Relaxed point defects in MgTe (P63mc)

Each is one defect in a periodic cell, named by the atoms that it adds and removes. Nearby atoms may have rearranged, and its site needn't be the most stable one. Unless it was free, the lattice is the bulk crystal's, which may come from another functional.

One Te vacancy (Mg24Te23, charge -2), relaxed in r2SCAN+rVV10:
47
Lattice="9.1196 0 -7.4251 -4.5598 7.8978 -7.4251 4.5598 7.8978 7.4251" pbc="T T T"
Mg 6.397 9.288 -11.734
Te 6.751 9.234 -8.641
Te 4.541 5.253 -8.387
Te 2.345 9.223 -8.392
Mg 6.844 6.63 -7.534
Mg 0.058 10.51 -7.472
Mg 9.006 10.484 -7.521
Mg 4.617 2.628 -7.417
Mg -2.241 6.562 -7.397
Mg 2.283 6.609 -7.42
Mg 4.586 10.561 -7.433
Mg 9.342 2.331 -6.704
Te 6.778 6.727 -4.724
Te -0.068 10.504 -4.67
Te 9.127 10.529 -4.679
Te 4.608 2.656 -4.641
Te -2.175 6.472 -4.598
Te 2.218 6.578 -4.597
Te 4.545 10.653 -4.613
Te 6.948 14.808 -4.561
Mg 7.382 2.067 -3.806
Mg 4.58 5.305 -3.782
Mg 9.108 13.209 -3.786
Mg 4.676 13.341 -3.759
Mg 8.681 4.762 -3.741
Mg 11.369 9.096 -3.653
Mg 2.24 9.252 -3.735
Mg 6.813 9.293 -3.721
Mg 0.032 5.117 -3.536
Te 2.35 1.27 -0.979
Te 4.542 5.283 -0.949
Te 9.156 5.317 -0.886
Te 2.24 9.163 -0.913
Te 6.856 9.214 -0.916
Te 4.587 13.135 -0.946
Te -0.008 13.17 -0.9
Te 11.537 9.287 -0.84
Te -0.013 5.034 -0.716
Mg 6.848 6.555 -0.005
Mg 4.542 10.505 0
Mg 2.219 6.51 0.086
Mg 11.404 6.658 0.077
Te 6.802 6.547 2.794
Te 4.554 10.424 2.799
Te 2.066 6.416 2.886
Mg 4.466 5.236 3.703
Mg 6.916 9.193 3.673

One Mg vacancy (Mg23Te24, charge -2), relaxed in r2SCAN+rVV10:
47
Lattice="9.1196 0 -7.4251 -4.5598 7.8978 -7.4251 4.5598 7.8978 7.4251" pbc="T T T"
Mg 6.756 9.264 -11.156
Mg 4.586 5.293 -11.146
Te 4.563 5.247 -8.344
Te 2.251 9.206 -8.342
Te 6.837 9.192 -8.336
Mg 6.94 6.513 -7.475
Mg -2.288 6.693 -7.467
Mg 4.546 10.522 -7.459
Mg 2.279 6.564 -7.44
Te 9.135 2.639 -4.745
Te 4.564 2.614 -4.64
Te -2.246 6.595 -4.642
Te 2.285 6.574 -4.636
Te 6.864 6.579 -4.642
Te -0.004 10.533 -4.643
Te 4.572 10.539 -4.643
Te 9.152 10.54 -4.635
Te 6.853 14.501 -4.64
Mg 6.938 1.386 -3.738
Mg 4.582 5.249 -3.724
Mg 9.144 5.167 -3.734
Mg 2.273 9.218 -3.727
Mg 6.867 9.209 -3.728
Mg 4.575 13.189 -3.724
Mg 2.293 1.338 -3.587
Mg -0.003 5.27 -3.593
Mg 11.423 9.211 -3.589
Te 2.125 1.384 -0.864
Te -0.005 5.101 -0.871
Te 4.537 5.25 -0.92
Te 9.115 5.271 -0.912
Te 2.275 9.199 -0.928
Te 6.826 9.218 -0.929
Te 11.516 9.287 -0.865
Te -0.013 13.17 -0.921
Te 4.536 13.156 -0.926
Mg 4.44 2.558 -0.051
Mg 2.164 6.521 -0.044
Mg 6.815 6.573 -0.013
Mg 11.383 6.696 -0.048
Mg -0.007 10.536 -0.013
Mg 4.546 10.526 0.027
Mg 9.203 10.455 -0.042
Te 2.273 6.607 2.781
Te 6.841 6.605 2.791
Te 4.571 10.538 2.795
Mg 4.545 5.276 3.7

One interstitial Te atom (Mg24Te25, charge -2), relaxed in r2SCAN+rVV10:
49
Lattice="9.1196 0 -7.4251 -4.5598 7.8978 -7.4251 4.5598 7.8978 7.4251" pbc="T T T"
Te 4.551 7.894 -13.055
Mg 4.558 5.56 -11.35
Mg 2.544 9.082 -11.351
Mg 6.605 9.073 -11.354
Te 4.559 5.302 -8.478
Te 2.317 9.177 -8.48
Te 6.787 9.185 -8.473
Mg 2.23 6.531 -7.554
Mg 6.883 6.56 -7.539
Mg 0.048 10.479 -7.519
Mg 9.045 10.504 -7.516
Mg 4.539 10.575 -7.542
Mg 9.156 2.473 -7.133
Mg -2.441 6.619 -7.128
Mg 6.935 14.581 -7.114
Te 4.722 2.579 -4.721
Te 2.471 6.485 -4.729
Te 6.875 6.781 -4.715
Te -0.111 10.439 -4.719
Te 4.395 10.434 -4.719
Te 9.11 10.696 -4.716
Te 9.154 3.219 -4.371
Te -1.769 6.306 -4.368
Te 6.326 14.195 -4.347
Mg 4.762 5.223 -3.792
Mg 2.157 9.084 -3.787
Mg 6.805 9.4 -3.785
Mg 0.43 5.035 -3.543
Mg 9.167 5.757 -3.54
Mg 4.123 12.928 -3.538
Te 2.349 1.292 -1.003
Te 4.594 5.251 -0.986
Te 2.239 9.168 -0.98
Te 6.811 9.247 -0.977
Te 11.368 9.274 -0.998
Te -0.063 13.107 -0.997
Te 0.083 5.117 -0.788
Te 9.184 5.41 -0.783
Te 4.374 13.137 -0.78
Mg 9.123 10.587 -0.093
Mg 2.299 6.55 -0.001
Mg 6.83 6.608 -0.002
Mg 4.513 10.501 0.004
Te 6.639 6.509 2.766
Te 2.332 6.813 2.761
Te 4.742 10.419 2.771
Mg 4.38 5.173 3.679
Mg 7.027 9.11 3.674
Mg 2.305 9.439 3.681
